Relaxed crystal structures

PbSnTe2 (P4/mmm), relaxed in r2SCAN:
{"group": "P4/mmm", "cell": {"a": 4.567, "c": 6.459}, "sites": [["Pb", "1a", 0, 0, 0], ["Sn", "1d", 0.5, 0.5, 0.5], ["Te", "1b", 0, 0, 0.5], ["Te", "1c", 0.5, 0.5, 0]]}

KSnTe2 (I4/mcm), relaxed in r2SCAN:
{"group": "I4/mcm", "cell": {"a": 8.677, "c": 7.511}, "sites": [["K", "4a", 0, 0, 0.25], ["Sn", "4b", 0, 0.5, 0.25], ["Te", "8h", 0.1846, 0.6846, 0]]}

RbSnTe2 (I4/mcm), relaxed in r2SCAN:
{"group": "I4/mcm", "cell": {"a": 8.928, "c": 7.545}, "sites": [["Rb", "4a", 0, 0, 0.25], ["Sn", "4b", 0, 0.5, 0.25], ["Te", "8h", 0.1792, 0.6792, 0]]}

SnGeTe2 (Pm), relaxed in r2SCAN:
{"group": "Pm", "cell": {"a": 4.553, "b": 4.337, "c": 6.3, "beta": 93.44}, "sites": [["Sn", "1a", 0, 0, 0], ["Ge", "1b", 0.46, 0.5, 0.522], ["Te", "1a", 0.0541, 0, 0.4845], ["Te", "1b", 0.5342, 0.5, 0.9676]]}

SnGeTe2 (R3m), no spin, relaxed in r2SCAN:
{"group": "R3m", "cell": {"a": 4.331, "c": 22.515}, "sites": [["Sn", "3a", 0, 0, 0], ["Ge", "3a", 0, 0, 0.5002], ["Te", "3a", 0, 0, 0.7403], ["Te", "3a", 0, 0, 0.2293]]}
